Relaxed structures: P-4m2 InGaP2(100) [zincblende (110)] on P4mm BaTiO3(100)

2 cells of InGaP2(100) on 3 of BaTiO3(100), with [010] along [001]; the film is strained by +4.5% and +1.3% in the plane and −1.8% along its normal. The learned potential PET-MAD placed the film on the substrate, for up to three pairs of terminations. DFT then relaxed up to 6 Å on each side of the interface, with the rest of the substrate held and the rest of the film rigid, and the same atoms of each slab alone.

The interface (15 Ba, 12 Ga, 12 In, 45 O, 24 P and 15 Ti atoms), relaxed in r2SCAN+rVV10:
123
Lattice="0 4.0379 0 -11.9285 0 0 0 0 56" pbc="T T F"
Ba -11.919 0.02 7.13
Ba -7.943 0.02 7.13
Ba -3.966 0.02 7.13
O -9.947 1.968 7.084
O -5.971 1.968 7.084
O -1.995 1.968 7.084
O -7.961 1.98 8.995
O -3.985 1.98 8.995
O -0.009 1.98 8.995
Ti -9.925 2.074 8.977
Ti -5.949 2.074 8.977
Ti -1.972 2.074 8.977
O -9.943 3.969 8.987
O -5.966 3.969 8.987
O -1.99 3.969 8.987
Ba -11.925 0.014 11.035
Ba -7.949 0.014 11.035
Ba -3.973 0.014 11.035
O -9.943 1.972 11.025
O -5.966 1.972 11.025
O -1.99 1.972 11.025
O -7.952 1.974 12.995
O -3.976 1.974 12.995
O 0 1.974 12.995
Ti -9.94 2.087 12.995
Ti -5.964 2.087 12.995
Ti -1.988 2.087 12.995
O -9.94 3.953 12.995
O -5.964 3.953 12.995
O -1.988 3.953 12.995
Ba -7.952 0.013 14.983
Ba -3.976 0.013 14.983
Ba 0 0.013 14.983
O -9.94 1.974 14.983
O -5.964 1.974 14.983
O -1.988 1.974 14.983
O -7.952 1.974 16.971
O -3.976 1.974 16.971
O 0 1.974 16.971
Ti -9.94 2.087 16.971
Ti -5.964 2.087 16.971
Ti -1.988 2.087 16.971
O -9.94 3.953 16.971
O -5.964 3.953 16.971
O -1.988 3.953 16.971
Ba -7.952 0.013 18.959
Ba -3.976 0.013 18.959
Ba 0 0.013 18.959
O -9.94 1.974 18.959
O -5.964 1.974 18.959
O -1.988 1.974 18.959
O -11.894 1.968 20.943
O -7.931 1.965 20.944
Ti -2.038 2.101 20.885
O -1.968 3.948 20.948
O -3.917 1.971 20.953
Ti -9.976 2.095 20.963
Ti -6.056 2.09 20.977
O -9.93 3.94 20.96
O -5.963 3.943 20.951
Ba -11.905 0.012 22.937
O -9.9 1.953 22.94
O -5.992 1.965 22.936
O -1.91 1.991 22.932
Ba -4.056 4.035 22.933
Ba -7.973 0.017 23.072
O -3.846 1.968 24.685
Ti -2.061 2.029 24.742
O -0.02 1.994 24.827
Ti -10.143 2.11 24.934
O -9.922 3.924 24.934
O -5.904 3.913 24.923
Ti -6.019 2.125 24.966
O -7.837 1.961 25.157
O -2.063 3.978 25.196
In -3.125 3.971 27.193
P -4.636 1.948 27.257
P -10.171 1.885 27.445
In -8.729 3.908 27.362
P -1.231 3.949 28.981
Ga -11.809 1.927 29.135
P -7.035 3.947 29.222
Ga -5.734 1.931 29.302
P -10.424 1.929 31.11
In -8.819 3.947 31.09
In -2.766 3.942 31.067
P -4.339 1.923 31.193
Ga -11.771 1.925 33.069
Ga -5.806 1.925 33.069
P -7.151 3.942 33.07
P -1.187 3.942 33.07
P -10.383 1.935 35.025
P -4.419 1.935 35.025
In -8.794 3.951 35.026
In -2.829 3.951 35.026
Ga -11.771 1.925 36.981
Ga -5.806 1.925 36.981
P -7.151 3.942 36.982
P -1.187 3.942 36.982
P -10.383 1.935 38.937
P -4.419 1.935 38.937
In -8.794 3.951 38.939
In -2.829 3.951 38.939
Ga -11.771 1.925 40.894
Ga -5.806 1.925 40.894
P -7.151 3.942 40.894
P -1.187 3.942 40.894
P -10.383 1.935 42.849
P -4.419 1.935 42.849
In -8.794 3.951 42.851
In -2.829 3.951 42.851
Ga -11.789 1.936 44.774
Ga -5.825 1.936 44.774
P -7.181 3.955 44.835
P -1.217 3.955 44.835
P -10.362 1.935 46.719
P -4.397 1.935 46.719
In -8.79 3.954 46.872
In -2.825 3.954 46.872
Ga -6.172 1.933 48.253
Ga -0.208 1.933 48.253
P -7.232 3.95 48.923
P -1.268 3.95 48.923

The strained slab of P-4m2 InGaP2(100) [zincblende (110)] alone (12 Ga, 12 In and 24 P atoms), relaxed in r2SCAN+rVV10:
48
Lattice="0 4.0379 0 -11.9285 0 0 0 0 35.84" pbc="T T F"
P -10.54 1.917 7
P -4.576 1.916 7
In -9.189 3.936 7.558
In -3.225 3.935 7.558
Ga -11.767 1.917 9.028
Ga -5.802 1.917 9.028
P -7.153 3.936 9.04
P -1.189 3.936 9.039
P -10.403 1.918 11.033
P -4.439 1.918 11.034
In -8.8 3.937 11.046
In -2.835 3.937 11.046
Ga -11.771 1.917 12.991
Ga -5.807 1.917 12.991
P -7.152 3.934 12.992
P -1.187 3.934 12.992
P -10.383 1.927 14.947
P -4.419 1.927 14.947
In -8.794 3.943 14.949
In -2.83 3.943 14.949
Ga -11.771 1.917 16.903
Ga -5.807 1.917 16.903
P -7.152 3.934 16.904
P -1.187 3.934 16.904
P -10.383 1.927 18.859
P -4.419 1.927 18.859
In -8.794 3.943 18.861
In -2.83 3.943 18.861
Ga -11.771 1.917 20.815
Ga -5.807 1.917 20.815
P -7.152 3.934 20.816
P -1.187 3.934 20.816
P -10.383 1.927 22.771
P -4.419 1.927 22.771
In -8.794 3.943 22.773
In -2.83 3.943 22.773
Ga -11.789 1.928 24.695
Ga -5.825 1.928 24.695
P -7.181 3.947 24.757
P -1.217 3.947 24.757
P -10.362 1.927 26.641
P -4.398 1.927 26.641
In -8.79 3.946 26.794
In -2.825 3.946 26.794
Ga -6.173 1.925 28.175
Ga -0.208 1.925 28.175
P -7.232 3.942 28.845
P -1.268 3.942 28.845

The interface (15 Ba, 12 Ga, 12 In, 45 O, 24 P and 15 Ti atoms), relaxed in r2SCAN+rVV10:
123
Lattice="0 4.0379 0 -11.9285 0 0 0 0 56" pbc="T T F"
Ba -11.919 0.02 7.108
Ba -7.943 0.02 7.108
Ba -3.966 0.02 7.108
O -9.947 1.968 7.063
O -5.971 1.968 7.063
O -1.995 1.968 7.063
O -7.961 1.98 8.974
O -3.985 1.98 8.974
O -0.009 1.98 8.974
Ti -9.925 2.074 8.956
Ti -5.949 2.074 8.956
Ti -1.972 2.074 8.956
O -9.943 3.969 8.966
O -5.966 3.969 8.966
O -1.99 3.969 8.966
Ba -11.925 0.014 11.014
Ba -7.949 0.014 11.014
Ba -3.973 0.014 11.014
O -9.943 1.972 11.003
O -5.966 1.972 11.003
O -1.99 1.972 11.003
O -7.952 1.974 12.974
O -3.976 1.974 12.974
O 0 1.974 12.974
Ti -9.94 2.087 12.974
Ti -5.964 2.087 12.974
Ti -1.988 2.087 12.974
O -9.94 3.953 12.974
O -5.964 3.953 12.974
O -1.988 3.953 12.974
Ba -7.952 0.013 14.962
Ba -3.976 0.013 14.962
Ba 0 0.013 14.962
O -9.94 1.974 14.962
O -5.964 1.974 14.962
O -1.988 1.974 14.962
O -7.952 1.974 16.95
O -3.976 1.974 16.95
O 0 1.974 16.95
Ti -9.94 2.087 16.95
Ti -5.964 2.087 16.95
Ti -1.988 2.087 16.95
O -9.94 3.953 16.95
O -5.964 3.953 16.95
O -1.988 3.953 16.95
Ba -7.952 0.013 18.938
Ba -3.976 0.013 18.938
Ba 0 0.013 18.938
O -9.94 1.974 18.938
O -5.964 1.974 18.938
O -1.988 1.974 18.938
O -11.858 1.968 20.933
O -7.926 1.966 20.915
O -3.957 1.967 20.918
Ti -9.984 2.1 20.877
Ti -6.005 2.097 20.933
O -9.918 3.949 20.942
O -5.963 3.941 20.931
O -1.981 3.942 20.922
Ti -2.078 2.088 20.951
Ba -7.932 0.018 22.921
O -5.953 1.952 22.898
O -1.995 1.959 22.888
Ba -0.072 4.027 22.91
Ba -4.003 0.016 23.03
O -9.845 2.008 22.967
O -11.78 1.956 24.643
Ti -10.008 2.031 24.803
O -7.981 1.979 24.853
Ti -6.126 2.133 24.873
Ti -2.083 2.113 24.897
O -6.004 3.91 24.868
O -1.932 3.905 24.874
O -3.895 1.965 24.971
O -10.1 3.957 25.437
P -0.587 1.937 27.122
Ga -11.191 3.958 27.098
P -6.094 1.883 27.413
Ga -5.02 3.9 27.899
P -9.608 3.945 29.049
In -8.025 1.924 29.125
In -1.825 1.918 29.297
P -3.366 3.935 29.478
P -6.344 1.92 31.144
Ga -10.829 3.938 31.159
P -0.227 1.918 31.252
Ga -4.979 3.939 31.265
In -7.902 1.918 33.163
In -1.938 1.918 33.163
P -9.492 3.939 33.161
P -3.527 3.939 33.161
P -6.26 1.909 35.119
P -0.296 1.909 35.119
Ga -10.88 3.929 35.118
Ga -4.915 3.929 35.118
In -7.902 1.918 37.075
In -1.938 1.918 37.075
P -9.492 3.939 37.074
P -3.527 3.939 37.074
P -6.26 1.909 39.031
P -0.296 1.909 39.031
Ga -10.88 3.929 39.03
Ga -4.915 3.929 39.03
In -7.902 1.918 40.988
In -1.938 1.918 40.988
P -9.492 3.939 40.986
P -3.527 3.939 40.986
P -6.26 1.909 42.943
P -0.296 1.909 42.943
Ga -10.88 3.929 42.943
Ga -4.915 3.929 42.943
In -7.912 1.913 44.875
In -1.948 1.913 44.875
P -9.52 3.932 44.904
P -3.556 3.932 44.904
P -6.274 1.911 46.89
P -0.309 1.911 46.89
Ga -10.894 3.93 46.9
Ga -4.929 3.93 46.9
In -8.307 1.911 48.374
In -2.343 1.911 48.374
P -9.655 3.929 48.938
P -3.691 3.929 48.938

The strained slab of P-4m2 InGaP2(100) [zincblende (110)] alone (12 Ga, 12 In and 24 P atoms), relaxed in r2SCAN+rVV10:
48
Lattice="0 4.0379 0 -11.9285 0 0 0 0 35.84" pbc="T T F"
P -6.337 1.916 6.987
P -0.373 1.916 6.987
Ga -11.26 3.935 7.677
Ga -5.296 3.935 7.677
In -7.892 1.917 9.039
In -1.928 1.917 9.039
P -9.464 3.936 9.195
P -3.5 3.936 9.194
P -6.287 1.917 11.081
P -0.322 1.917 11.081
Ga -10.895 3.936 11.141
Ga -4.93 3.936 11.141
In -7.903 1.915 13.069
In -1.939 1.915 13.069
P -9.492 3.937 13.067
P -3.528 3.937 13.067
P -6.261 1.906 15.024
P -0.297 1.906 15.024
Ga -10.88 3.927 15.024
Ga -4.916 3.927 15.024
In -7.903 1.915 16.981
In -1.939 1.915 16.981
P -9.492 3.937 16.98
P -3.528 3.937 16.98
P -6.261 1.906 18.937
P -0.297 1.906 18.937
Ga -10.88 3.927 18.936
Ga -4.916 3.927 18.936
In -7.903 1.915 20.894
In -1.939 1.915 20.894
P -9.492 3.937 20.892
P -3.528 3.937 20.892
P -6.261 1.906 22.849
P -0.297 1.906 22.849
Ga -10.88 3.927 22.848
Ga -4.916 3.927 22.848
In -7.913 1.911 24.781
In -1.948 1.911 24.781
P -9.52 3.93 24.809
P -3.556 3.93 24.809
P -6.274 1.909 26.796
P -0.31 1.909 26.796
Ga -10.894 3.928 26.806
Ga -4.93 3.928 26.806
In -8.308 1.909 28.28
In -2.344 1.909 28.28
P -9.655 3.927 28.844
P -3.691 3.927 28.844

The interface (15 Ba, 12 Ga, 12 In, 45 O, 24 P and 15 Ti atoms), relaxed in r2SCAN+rVV10:
123
Lattice="0 4.0379 0 -11.9285 0 0 0 0 56" pbc="T T F"
O -11.832 1.929 6.716
O -7.856 1.929 6.716
O -3.88 1.929 6.716
O -9.893 3.887 6.738
O -5.917 3.887 6.738
O -1.941 3.887 6.738
Ti -10.016 2.096 6.848
Ti -6.04 2.096 6.848
Ti -2.064 2.096 6.848
Ba -7.971 0.009 8.649
Ba -3.995 0.009 8.649
Ba -0.019 0.009 8.649
O -9.918 1.966 8.728
O -5.942 1.966 8.728
O -1.965 1.966 8.728
O -11.88 1.962 10.716
O -7.904 1.962 10.716
O -3.928 1.962 10.716
Ti -10.009 2.101 10.733
Ti -6.033 2.101 10.733
Ti -2.057 2.101 10.733
O -9.921 3.935 10.718
O -5.945 3.935 10.718
O -1.969 3.935 10.718
Ba -7.952 0.013 12.702
Ba -3.976 0.013 12.702
Ba 0 0.013 12.702
O -9.94 1.974 12.702
O -5.964 1.974 12.702
O -1.988 1.974 12.702
O -7.952 1.974 14.69
O -3.976 1.974 14.69
O 0 1.974 14.69
Ti -9.94 2.087 14.69
Ti -5.964 2.087 14.69
Ti -1.988 2.087 14.69
O -9.94 3.953 14.69
O -5.964 3.953 14.69
O -1.988 3.953 14.69
Ba -7.952 0.013 16.678
Ba -3.976 0.013 16.678
Ba 0 0.013 16.678
O -9.94 1.974 16.678
O -5.964 1.974 16.678
O -1.988 1.974 16.678
O -7.952 1.974 18.666
O -3.976 1.974 18.666
O 0 1.974 18.666
Ti -9.94 2.087 18.666
Ti -5.964 2.087 18.666
Ti -1.988 2.087 18.666
O -9.94 3.953 18.666
O -5.964 3.953 18.666
O -1.988 3.953 18.666
Ba -3.992 0.005 20.643
O -6.001 1.972 20.61
O -1.942 1.969 20.614
Ba -7.88 0.011 20.662
Ba -0.069 0.009 20.662
O -9.925 1.99 20.714
O -3.968 1.974 22.614
Ti -9.928 2.083 22.553
O -1.983 3.964 22.634
O -11.817 1.964 22.749
Ti -6.001 2.065 22.748
Ti -2.066 2.053 22.715
O -5.974 3.962 22.666
O -7.987 1.953 22.756
O -9.898 3.949 22.787
O -5.896 1.97 24.548
O -2.038 1.967 24.535
Ba -3.999 0.003 24.613
Ba -0.029 4.021 24.595
Ba -7.952 0.003 24.798
O -9.785 1.995 25.301
In -10.272 2.002 27.38
P -5.692 4.021 27.55
P -11.753 4.021 27.672
In -4.354 2.002 28.145
P -8.431 2.004 29.318
Ga -7.099 4.023 29.503
P -2.361 2.004 29.611
Ga -1.008 4.023 29.631
In -9.979 2.006 31.402
In -4.105 2.007 31.538
P -5.702 4.026 31.485
P -11.575 4.025 31.561
P -8.396 2.004 33.451
P -2.432 2.004 33.451
Ga -7.051 4.025 33.45
Ga -1.087 4.025 33.45
In -10.038 2.013 35.408
In -4.074 2.013 35.408
P -11.627 4.035 35.406
P -5.663 4.035 35.406
P -8.396 2.004 37.363
P -2.432 2.004 37.363
Ga -7.051 4.025 37.362
Ga -1.087 4.025 37.362
In -10.038 2.013 39.32
In -4.074 2.013 39.32
P -11.627 4.035 39.318
P -5.663 4.035 39.318
P -8.396 2.004 41.276
P -2.432 2.004 41.276
Ga -7.051 4.025 41.275
Ga -1.087 4.025 41.275
In -10.038 2.013 43.233
In -4.074 2.013 43.233
P -11.627 4.035 43.231
P -5.663 4.035 43.231
P -8.425 2.017 45.216
P -2.461 2.017 45.216
Ga -7.069 4.036 45.155
Ga -1.105 4.036 45.155
P -11.606 4.035 47.1
P -5.642 4.035 47.1
In -10.034 2.016 47.253
In -4.07 2.016 47.253
Ga -7.417 4.033 48.635
Ga -1.453 4.033 48.635
P -8.477 2.013 49.304
P -2.513 2.013 49.304
